Relaxed structures from a DFT study of an O vacancy near the interface of amorphous HfO2 on amorphous InGaZnO4

They can include metastable forms and reference structures, such as a clean host or a free molecule. Learned potentials proposed many of the starting structures, and made any amorphous part.

A periodic cell (Ga20Hf40In20O159Zn20, charge +2), relaxed in r2SCAN:
259
Lattice="11 0 0 0 11 0 0 0 26.3517" pbc="T T T"
O 7.872 1.054 0.064
O 6.05 8.435 0.1
In 1.716 9.344 0.243
O 4.391 5.728 0.445
O 5.162 0.12 0.478
Ga 0.878 4.36 0.737
O 3.434 8.296 0.673
In 9.52 2.193 0.889
O 10.387 5.625 0.914
Zn 5.187 2.053 0.987
O 0.212 7.992 1.13
O 7.637 9.799 1.537
Zn 6.983 7.546 1.582
O 7.198 5.474 1.66
In 4.816 9.602 1.828
In 1.865 1.085 1.918
In 9.696 9.577 1.857
O 0.726 10.335 1.857
Zn 7.236 0.621 2.04
O 0.754 2.896 2.034
O 1.854 5.405 1.991
O 3.639 2.2 2.22
In 3.631 6.641 2.195
O 6.589 2.463 2.339
Ga 8.998 5.543 2.257
O 8.782 7.486 2.32
Ga 0.653 6.795 2.486
O 9.213 0.935 2.682
O 9.217 3.703 2.688
Zn 6.134 4.265 2.756
O 5.36 7.779 2.77
O 3.175 10.492 2.843
Zn 2.911 3.819 2.916
O 1.982 7.859 3.154
O 5.834 10.9 3.4
O 4.513 4.914 3.467
Ga 1.587 9.65 3.574
Zn 4.213 0.977 3.724
O 10.464 5.979 3.672
Zn 8.068 2.48 3.792
In 0.078 3.878 3.853
O 10.329 9.327 3.932
O 1.173 0.682 4.11
O 7.673 5.995 4.528
In 9.111 7.64 4.508
In 10.155 0.412 4.609
O 1.984 4.09 4.626
In 5.809 7.173 4.716
Ga 6.815 10.405 4.846
O 3.71 6.849 4.957
O 7.26 8.672 5.005
O 6.793 3.232 5.096
O 8.151 0.699 5.253
O 3.703 1.764 5.412
O 10.233 2.784 5.374
O 2.066 9.493 5.426
In 3.689 4.828 5.542
Ga 7.297 4.793 5.871
In 1.974 0.648 6.089
Zn 5.399 2.184 6.069
Ga 2.979 8.052 6.079
O 5.935 0.12 6.33
O 5.681 5.615 6.339
O 9.74 7.617 6.525
O 10.907 10.725 6.502
O 4.708 8.489 6.782
Zn 0.309 8.796 6.772
Ga 7.699 1.022 7.084
Ga 10.606 3.077 7.137
O 1.741 7.444 7.295
O 8.374 4.927 7.402
Ga 4.805 10.191 7.453
O 3.272 4.61 7.578
O 0.962 1.843 7.659
O 6.414 2.277 7.737
Zn 5.497 6.963 7.723
O 3.075 10.76 7.729
O 9.128 2.167 7.848
Ga 8.932 6.667 7.828
Zn 1.685 5.67 7.966
O 8.4 10.601 8.049
O 0.183 4.436 8.294
In 10.351 0.366 8.446
O 7.316 7.291 8.603
In 7.733 3.503 8.943
O 0.511 9.504 8.868
O 5.66 10.469 9.038
Zn 1.994 2.34 9.152
Ga 2.285 10.001 9.238
Ga 4.127 4.605 9.288
O 4.572 6.495 9.317
O 10.156 6.723 9.268
In 7.467 9.287 9.265
Zn 5.447 1.448 9.419
O 3.904 2.741 9.549
Ga 10.491 5.023 9.949
O 3.542 8.902 9.989
O 6.138 4.565 10.113
Ga 10.825 8.278 10.097
O 2.459 5.42 10.167
O 2.069 0.426 10.337
O 7.115 2.001 10.321
O 10.001 0.869 10.435
O 9.034 4.052 10.515
Ga 3.122 7.164 10.597
O 9.16 8.923 10.595
In 6.29 6.619 10.676
O 1.346 2.776 10.945
O 6.328 8.731 10.915
Ga 4.83 9.879 11.026
O 1.332 7.902 11.111
O 5.019 0.694 11.284
In 8.219 0.649 11.402
Zn 0.559 0.533 11.563
In 3.316 1.786 11.562
Ga 1.803 4.386 11.719
O 0.084 5.131 11.692
Zn 6.659 3.265 11.754
O 4.486 6.719 11.959
O 3.549 3.838 12.189
In 9.888 3.247 12.357
In 8.843 8.599 12.647
O 0.003 9.821 12.567
O 4.297 9.412 12.741
O 7.278 7.146 12.759
O 7.953 2.149 12.906
Ga 4.471 5.17 12.939
Ga 1.038 8.287 12.985
O 7.85 10.421 13.017
O 10.812 1.564 13.15
O 6.19 4.466 13.176
O 2.606 0.948 13.329
Zn 5.573 8.116 13.291
O 2.016 6.647 13.439
O 10.381 7.392 13.405
O 1.206 3.913 13.596
Zn 7.821 5.615 13.754
O 9.454 4.559 13.947
Zn 3.371 10.298 14.128
Zn 10.404 10.803 14.053
Hf 0.268 5.675 14.178
Hf 1.458 2.114 14.479
Hf 7.409 0.97 14.647
O 1.885 8.853 14.659
O 4.251 5.446 14.757
O 5.648 2.24 15.096
O 4.887 8.098 15.145
Hf 3.043 7.136 15.236
O 8.988 10.898 15.353
O 0.704 0.319 15.523
Hf 5.687 4.206 15.451
O 7.374 5.21 15.633
O 8.412 2.355 15.747
O 6.098 10.824 15.724
O 1.677 5.683 15.822
O 2.889 2.579 15.857
O 0.08 2.783 15.908
O 10.22 5.988 15.917
O 3.4 10.647 16.038
Hf 9.223 4.237 16.229
Hf 4.536 1.216 16.551
Hf 10.002 1.159 16.601
Hf 5.853 9.009 16.719
Hf 1.359 9.729 16.716
O 7.608 8.205 16.758
O 2.496 7.887 17.081
O 10.865 8.256 17.112
O 5.43 4.269 17.375
Hf 1.788 3.334 17.505
Hf 0.633 6.405 17.468
O 10.91 4.324 17.649
O 10.498 10.597 17.816
O 5.157 7.372 17.85
O 5.861 1.45 18.04
O 8.319 4.604 17.951
Hf 9.07 8.784 18.096
Hf 6.732 6.049 18.216
O 9.352 2.001 18.305
O 3.48 2.26 18.271
O 2.278 10.28 18.337
O 2.133 5.14 18.549
O 5.137 9.893 18.493
O 8.005 10.431 18.569
O 1.033 1.962 18.654
Hf 3.582 8.497 19.014
O 8.122 7.209 19.122
Hf 5.218 3.176 19.189
Hf 9.852 3.803 19.332
O 10.6 6.103 19.308
O 1.675 7.759 19.63
Hf 9.677 0.437 19.656
Hf 2.567 0.832 19.704
O 5.856 5.257 19.744
Hf 6.33 0.229 19.754
O 9.991 8.887 19.963
O 6.856 2.488 20.169
O 4.571 1.266 20.371
Hf 1.408 5.769 20.388
O 8.627 4.806 20.527
O 0.522 0.15 20.605
O 4.278 7.563 20.63
O 3.022 9.906 20.592
O 0.452 4.034 20.723
O 9.702 2.22 20.771
O 4.154 3.821 20.805
O 8.124 0.172 20.932
Hf 9.27 6.728 20.887
Hf 0.799 9.105 21.022
O 2.273 1.986 21.391
O 5.989 9.917 21.428
Hf 4.672 5.709 21.629
Hf 7.544 3.543 21.74
O 0.179 7.025 21.73
O 7.893 7.828 21.832
Hf 0.39 2.242 21.895
O 2.555 5.937 22.003
Hf 4.128 2.331 22.34
O 6.521 5.196 22.303
Hf 4.188 9.227 22.26
Hf 7.909 9.775 22.396
O 2.086 8.69 22.584
O 10.071 9.548 22.563
O 4.035 0.22 22.837
O 6.163 2.421 22.872
O 8.982 5.662 22.853
O 5.085 7.39 23.083
O 4.154 4.289 23.229
O 8.707 2.912 23.268
O 0.61 0.82 23.457
O 0.411 3.408 23.528
Hf 1.536 6.976 23.47
Hf 7.267 6.724 23.551
O 8.513 0.117 24.014
O 7.268 8.756 24.111
O 3.255 2.113 24.297
Hf 9.698 4.432 24.349
Hf 10.399 10.423 24.37
O 3.954 9.268 24.503
O 6.115 0.306 24.573
Hf 7.3 1.999 24.586
O 0.104 6.028 24.611
O 2.957 6.349 24.712
Hf 4.116 0.241 24.874
O 5.901 5.861 24.883
O 0.617 8.635 24.884
Hf 1.201 2.07 25.018
Hf 4.004 4.363 25.199
O 8.499 6.332 25.263
Hf 4.588 7.433 25.317
O 8.258 3.592 25.635
O 5.572 3.075 25.722
Hf 7.28 10.028 25.783
O 10.779 0.821 25.923
O 10.756 3.364 25.94
Hf 10.16 7.279 25.876
O 9.303 9.252 25.904
O 2.271 3.686 26.036
O 2.37 0.401 26.122
Zn 6.902 4.866 26.208

A periodic cell (Ga20Hf40In20O159Zn20, charge +1, net moment 1 μB), relaxed in r2SCAN:
259
Lattice="11 0 0 0 11 0 0 0 26.3517" pbc="T T T"
O 7.873 1.05 0.06
O 6.053 8.41 0.112
In 1.721 9.323 0.245
O 4.381 5.718 0.444
O 5.17 0.102 0.472
Ga 0.877 4.349 0.724
O 3.439 8.278 0.676
In 9.527 2.181 0.89
O 10.383 5.611 0.895
Zn 5.224 2.04 1.001
O 0.208 7.977 1.127
O 7.626 9.793 1.538
Zn 6.975 7.519 1.608
O 7.181 5.448 1.694
In 4.837 9.585 1.829
In 1.88 1.06 1.915
In 9.695 9.582 1.863
O 0.742 10.312 1.858
O 0.75 2.86 1.994
O 1.844 5.381 1.997
Zn 7.259 0.617 2.062
O 3.654 2.175 2.208
Ga 8.996 5.532 2.239
In 3.637 6.62 2.209
O 8.785 7.478 2.313
O 6.616 2.45 2.354
Ga 0.651 6.786 2.483
O 9.246 0.88 2.648
O 9.222 3.685 2.649
O 5.356 7.77 2.798
O 3.197 10.464 2.846
Zn 2.948 3.793 2.918
Zn 6.173 4.239 2.894
O 1.982 7.846 3.145
O 5.843 10.887 3.402
O 4.499 4.917 3.485
Ga 1.61 9.636 3.588
Zn 4.223 0.958 3.723
O 10.454 5.953 3.653
Zn 8.127 2.479 3.837
In 0.098 3.868 3.797
O 10.325 9.323 3.938
O 1.213 0.644 4.101
O 7.65 6.029 4.541
In 9.109 7.638 4.517
In 10.177 0.41 4.593
O 1.988 4.021 4.605
In 5.779 7.224 4.775
Ga 6.83 10.423 4.853
O 6.761 3.305 5.03
O 3.668 6.863 4.989
O 7.28 8.694 5.018
O 8.156 0.727 5.24
O 10.184 2.656 5.2
O 3.722 1.76 5.399
O 2.051 9.467 5.459
In 3.635 4.846 5.571
Ga 7.252 4.844 5.888
In 1.996 0.671 6.094
Zn 5.412 2.212 6.054
Ga 2.992 8.051 6.165
O 5.956 0.146 6.331
O 5.636 5.638 6.348
O 9.901 7.568 6.478
O 10.937 10.793 6.511
Zn 0.373 8.854 6.747
O 4.75 8.507 6.767
Ga 10.61 3.085 6.937
Ga 7.712 1.044 7.09
O 0.08 4.798 7.375
O 8.337 4.929 7.387
O 1.801 7.498 7.44
Ga 4.848 10.204 7.467
O 0.964 1.958 7.633
O 3.27 4.567 7.604
Ga 9.772 6.122 7.554
O 6.438 2.323 7.707
O 3.117 10.798 7.724
O 9.168 2.229 7.802
Zn 5.559 6.98 7.767
Zn 1.713 5.665 8.092
O 8.429 10.649 8.068
In 10.365 0.444 8.461
O 7.215 7.243 8.75
In 7.763 3.555 8.934
O 0.57 9.598 8.854
O 5.718 10.487 9.036
Zn 1.97 2.357 9.183
In 7.528 9.213 9.198
Ga 4.168 4.597 9.293
O 4.51 6.51 9.312
O 10.359 6.642 9.288
Ga 2.349 10.061 9.254
Zn 5.468 1.471 9.416
O 3.882 2.729 9.566
Ga 10.917 8.318 10.018
O 3.596 8.964 10.016
O 6.073 4.552 10.063
O 2.393 5.441 10.117
O 2.079 0.503 10.332
O 7.161 2.018 10.268
O 9.995 0.92 10.46
O 9.247 8.924 10.54
In 6.316 6.665 10.64
Ga 3.138 7.19 10.551
O 8.852 4.132 10.72
Ga 9.638 5.806 10.813
O 1.216 2.826 10.936
O 6.45 8.839 10.995
O 1.376 7.926 11.1
Ga 4.911 9.914 11.055
O 5.052 0.738 11.291
In 8.178 0.624 11.372
Zn 0.563 0.517 11.568
In 3.342 1.839 11.573
Ga 1.7 4.452 11.621
Zn 6.773 3.327 11.714
O 10.993 5.223 11.918
O 4.494 6.744 11.933
O 3.46 3.906 12.127
In 9.94 3.178 12.362
In 8.787 8.553 12.565
O 0.064 9.836 12.557
O 4.333 9.452 12.764
O 7.951 2.116 12.9
Ga 4.458 5.177 12.889
O 7.222 7.154 12.861
Ga 1.037 8.288 12.981
O 7.941 10.424 13.031
O 10.822 1.514 13.191
O 6.16 4.442 13.164
O 2.64 0.974 13.326
Zn 5.549 8.113 13.319
O 1.996 6.652 13.442
O 10.364 7.428 13.425
O 1.183 3.885 13.593
Zn 7.803 5.587 13.761
O 9.421 4.508 13.975
Zn 10.361 10.743 14.044
Zn 3.365 10.304 14.134
Hf 0.244 5.659 14.156
Hf 1.456 2.105 14.476
Hf 7.422 0.955 14.638
O 4.232 5.445 14.718
O 1.889 8.849 14.672
O 5.654 2.226 15.094
Hf 3.022 7.117 15.234
O 4.854 8.092 15.175
Hf 5.653 4.196 15.427
O 8.983 10.869 15.381
O 0.699 0.293 15.528
O 7.343 5.186 15.647
O 8.425 2.33 15.746
O 6.099 10.809 15.725
O 1.664 5.657 15.821
O 2.897 2.577 15.858
O 0.095 2.763 15.928
O 10.198 5.974 15.915
O 3.399 10.647 16.048
Hf 9.21 4.219 16.221
Hf 4.538 1.213 16.547
Hf 10.01 1.137 16.6
Hf 5.835 9.005 16.726
Hf 1.351 9.71 16.712
O 7.576 8.158 16.79
O 2.471 7.862 17.09
O 10.846 8.242 17.111
O 5.398 4.255 17.358
Hf 1.778 3.321 17.498
Hf 0.612 6.387 17.451
O 10.895 4.311 17.651
O 10.489 10.58 17.83
O 5.131 7.369 17.865
O 5.86 1.443 18.043
O 8.304 4.59 17.952
Hf 9.057 8.766 18.1
Hf 6.727 6.049 18.188
O 9.346 1.982 18.307
O 3.475 2.247 18.273
O 2.27 10.26 18.34
O 2.119 5.127 18.547
O 5.124 9.889 18.502
O 7.99 10.411 18.573
O 1.029 1.947 18.654
Hf 3.569 8.484 19.013
O 8.111 7.19 19.131
Hf 5.214 3.174 19.178
Hf 9.836 3.788 19.326
O 10.59 6.097 19.307
O 1.67 7.753 19.646
Hf 9.667 0.423 19.656
Hf 2.562 0.82 19.698
O 5.848 5.254 19.724
Hf 6.32 0.22 19.755
O 9.98 8.87 19.967
O 6.851 2.484 20.17
O 4.566 1.256 20.374
Hf 1.395 5.758 20.379
O 8.622 4.793 20.53
O 0.512 0.139 20.607
O 4.272 7.559 20.637
O 3.013 9.899 20.599
O 0.441 4.022 20.718
O 9.691 2.207 20.773
O 4.154 3.812 20.8
O 8.114 0.161 20.935
Hf 9.26 6.716 20.888
Hf 0.79 9.096 21.026
O 2.268 1.976 21.387
O 5.982 9.906 21.435
Hf 4.668 5.701 21.617
Hf 7.539 3.534 21.741
O 0.169 7.012 21.734
O 7.888 7.819 21.84
Hf 0.384 2.234 21.889
O 2.548 5.923 21.995
Hf 4.124 2.32 22.335
O 6.514 5.188 22.296
Hf 4.182 9.214 22.261
Hf 7.901 9.766 22.401
O 2.08 8.677 22.588
O 10.066 9.537 22.565
O 4.029 0.209 22.839
O 6.158 2.412 22.872
O 8.969 5.649 22.854
O 5.083 7.375 23.086
O 4.149 4.279 23.223
O 8.704 2.901 23.27
O 0.606 0.81 23.453
O 0.406 3.398 23.521
Hf 1.531 6.959 23.464
Hf 7.257 6.713 23.557
O 8.511 0.108 24.014
O 7.258 8.748 24.117
O 3.255 2.104 24.295
Hf 9.687 4.427 24.353
Hf 10.396 10.414 24.372
O 3.956 9.256 24.507
O 6.115 0.299 24.569
Hf 7.299 1.992 24.587
O 0.097 6.021 24.606
O 2.954 6.338 24.706
Hf 4.116 0.232 24.875
O 5.897 5.841 24.89
O 0.613 8.626 24.885
Hf 1.197 2.061 25.01
Hf 4.003 4.351 25.192
O 8.494 6.33 25.262
Hf 4.585 7.418 25.324
O 8.243 3.596 25.631
O 5.569 3.063 25.726
Hf 7.271 10.021 25.791
O 10.78 0.81 25.917
O 10.749 3.353 25.927
Hf 10.154 7.275 25.874
O 9.298 9.249 25.907
O 2.265 3.683 26.02
O 2.371 0.386 26.117
Zn 6.867 4.839 26.246

A periodic cell (Ga20Hf40In20O159Zn20, charge +1, net moment 1 μB), relaxed in r2SCAN:
259
Lattice="11 0 0 0 11 0 0 0 26.3517" pbc="T T T"
O 7.867 1.06 0.052
O 6.054 8.432 0.099
In 1.725 9.343 0.253
O 5.186 0.123 0.448
O 4.391 5.739 0.441
Ga 0.869 4.402 0.716
O 3.44 8.294 0.681
In 9.499 2.212 0.878
O 10.353 5.619 0.882
Zn 5.205 2.059 0.988
O 0.213 7.988 1.143
O 7.622 9.808 1.537
Zn 6.977 7.532 1.586
O 7.189 5.461 1.685
In 4.854 9.609 1.811
O 0.722 10.347 1.845
In 1.857 1.114 1.862
In 9.689 9.589 1.873
O 0.783 2.94 2.018
O 1.847 5.468 1.956
Zn 7.251 0.625 2.051
O 3.637 2.228 2.179
Ga 9 5.547 2.239
In 3.653 6.648 2.218
O 6.62 2.458 2.318
O 8.776 7.487 2.308
Ga 0.665 6.836 2.527
O 9.239 0.921 2.654
O 9.212 3.699 2.681
O 3.196 10.557 2.713
Zn 6.178 4.24 2.847
O 5.376 7.794 2.778
Zn 2.865 3.834 2.858
O 1.982 7.909 3.186
O 4.495 4.88 3.413
O 5.817 10.917 3.391
Ga 1.671 9.729 3.534
Zn 4.202 1.014 3.696
O 10.453 5.982 3.66
Zn 8.09 2.454 3.815
In 0.056 3.868 3.835
O 10.287 9.322 3.943
O 1.184 0.697 4.081
In 9.089 7.632 4.515
In 10.169 0.397 4.606
O 1.947 4.158 4.575
O 7.641 6.003 4.556
In 5.818 7.205 4.755
Ga 6.797 10.422 4.838
O 3.736 6.852 4.869
O 6.753 3.272 5.029
O 7.262 8.698 4.987
O 8.136 0.722 5.216
O 10.234 2.707 5.323
O 2.403 9.671 5.28
O 3.71 1.854 5.376
In 3.711 4.811 5.456
Ga 7.26 4.79 5.899
Ga 3.01 8.105 5.944
In 2.029 0.65 6.075
Zn 5.412 2.179 6.085
O 5.898 0.109 6.319
O 5.629 5.587 6.35
O 9.699 7.53 6.535
O 10.974 10.669 6.474
O 4.703 8.419 6.808
Zn 0.171 8.777 6.812
O 1.648 7.519 7.014
Ga 7.701 0.994 7.077
Ga 10.616 2.993 7.091
O 3.019 4.736 7.409
O 8.327 4.92 7.417
Zn 1.361 5.746 7.46
Ga 4.804 10.138 7.461
O 0.966 1.782 7.648
O 6.461 2.288 7.723
O 9.147 2.096 7.807
Zn 5.489 6.905 7.796
O 3.074 10.734 7.754
Ga 8.88 6.649 7.894
O 8.42 10.504 7.91
O 0.16 4.435 8.11
In 10.334 0.296 8.434
O 7.296 7.381 8.594
O 0.497 9.404 8.878
In 7.874 3.497 9.002
O 5.65 10.476 9.033
Ga 3.685 4.628 9.121
Zn 1.962 2.175 9.191
O 10.239 6.623 9.229
Ga 2.267 9.935 9.236
Zn 5.439 1.495 9.384
O 3.86 2.807 9.445
O 4.648 6.213 9.379
In 7.521 9.366 9.359
Ga 10.689 4.938 9.911
O 3.558 8.802 9.918
Ga 10.834 8.169 10.138
O 2.302 5.457 10.188
O 2.047 0.368 10.349
O 9.52 3.606 10.322
O 9.936 0.662 10.428
O 7.017 2.135 10.355
O 7.017 4.806 10.483
In 6.365 6.675 10.735
Ga 3.106 7.128 10.674
O 9.158 8.683 10.655
O 1.41 2.765 10.969
O 6.293 8.738 10.955
Ga 4.795 9.873 10.977
O 4.966 0.694 11.213
O 1.36 7.928 11.17
In 8.051 0.616 11.344
Zn 0.495 0.469 11.547
In 3.317 1.804 11.585
O 0.082 5.144 11.743
Zn 6.795 3.395 11.844
Ga 1.802 4.382 11.79
O 4.485 6.73 11.981
O 3.584 3.876 12.161
In 9.896 3.218 12.362
O 10.985 9.811 12.627
In 8.859 8.638 12.72
O 4.239 9.424 12.706
O 7.988 2.135 12.902
O 7.271 7.243 12.92
Ga 4.483 5.193 12.971
Ga 1.037 8.29 13.035
O 7.841 10.449 13.116
O 10.867 1.557 13.158
O 6.185 4.495 13.303
Zn 5.576 8.202 13.298
O 2.68 0.978 13.38
O 2.024 6.644 13.473
O 10.398 7.393 13.472
O 1.245 3.91 13.628
Zn 7.829 5.682 13.826
O 9.44 4.556 13.964
Zn 3.381 10.292 14.146
Zn 10.38 10.841 14.075
Hf 0.257 5.668 14.191
Hf 1.478 2.104 14.496
Hf 7.429 0.959 14.659
O 1.887 8.857 14.697
O 4.229 5.445 14.798
O 5.665 2.243 15.118
O 4.857 8.133 15.156
Hf 3.04 7.129 15.262
O 9.005 10.908 15.416
Hf 5.685 4.21 15.466
O 0.717 0.326 15.551
O 7.366 5.234 15.71
O 6.103 10.833 15.749
O 8.441 2.365 15.758
O 2.908 2.59 15.88
O 0.107 2.798 15.929
O 1.665 5.675 15.851
O 10.209 5.99 15.938
O 3.412 10.648 16.06
Hf 9.214 4.243 16.25
Hf 4.541 1.224 16.559
Hf 10.027 1.179 16.632
Hf 5.838 9.02 16.728
Hf 1.355 9.728 16.728
O 7.594 8.214 16.774
O 2.482 7.882 17.109
O 10.854 8.262 17.124
O 5.421 4.275 17.401
Hf 1.786 3.346 17.508
Hf 0.621 6.41 17.479
O 10.902 4.327 17.672
O 10.494 10.601 17.844
O 5.145 7.376 17.857
O 8.318 4.594 17.987
O 5.857 1.456 18.058
Hf 9.06 8.793 18.103
Hf 6.729 6.051 18.205
O 9.343 2.002 18.332
O 3.475 2.27 18.292
O 2.276 10.279 18.35
O 5.132 9.897 18.512
O 1.027 1.956 18.643
O 2.128 5.149 18.564
O 7.995 10.435 18.593
Hf 3.574 8.504 19.021
O 8.122 7.21 19.123
Hf 5.214 3.188 19.198
Hf 9.843 3.808 19.348
O 10.597 6.112 19.324
Hf 9.667 0.439 19.674
Hf 2.562 0.84 19.706
O 1.67 7.77 19.652
Hf 6.322 0.236 19.766
O 5.858 5.273 19.752
O 9.982 8.89 19.979
O 6.854 2.5 20.178
O 4.567 1.275 20.386
Hf 1.403 5.776 20.397
O 0.517 0.16 20.616
O 8.631 4.817 20.552
O 4.275 7.576 20.642
O 3.016 9.915 20.604
O 0.453 4.037 20.73
O 9.693 2.227 20.793
O 4.149 3.835 20.809
Hf 9.265 6.744 20.895
O 8.113 0.186 20.951
Hf 0.793 9.115 21.035
O 2.269 1.997 21.392
O 5.983 9.924 21.442
Hf 4.672 5.722 21.63
Hf 7.538 3.555 21.747
O 0.174 7.033 21.744
O 7.885 7.84 21.838
Hf 0.387 2.253 21.899
O 2.553 5.949 22.01
Hf 4.122 2.343 22.341
O 6.519 5.207 22.31
Hf 4.183 9.233 22.267
Hf 7.904 9.786 22.408
O 2.08 8.7 22.597
O 10.072 9.555 22.574
O 4.023 0.229 22.839
O 6.154 2.433 22.872
O 8.98 5.684 22.868
O 5.084 7.398 23.091
O 4.151 4.303 23.229
O 8.692 2.934 23.286
O 0.606 0.831 23.459
O 0.401 3.422 23.528
Hf 1.529 6.985 23.477
Hf 7.264 6.735 23.56
O 8.519 0.125 24.018
O 7.269 8.765 24.119
O 3.256 2.13 24.298
Hf 9.686 4.452 24.368
Hf 10.399 10.434 24.382
O 6.119 0.311 24.545
O 3.954 9.276 24.511
Hf 7.287 2.014 24.59
O 0.1 6.04 24.623
O 2.953 6.355 24.712
Hf 4.117 0.251 24.87
O 5.901 5.862 24.887
O 0.616 8.644 24.897
Hf 1.196 2.088 25.012
Hf 4.003 4.373 25.198
O 8.491 6.346 25.27
Hf 4.585 7.434 25.325
O 5.573 3.078 25.712
O 8.252 3.604 25.658
Hf 7.272 10.044 25.784
O 10.778 0.841 25.925
O 10.753 3.373 25.936
Hf 10.152 7.294 25.889
O 9.301 9.269 25.916
O 2.261 3.711 26.024
O 2.362 0.408 26.098
Zn 6.877 4.866 26.235
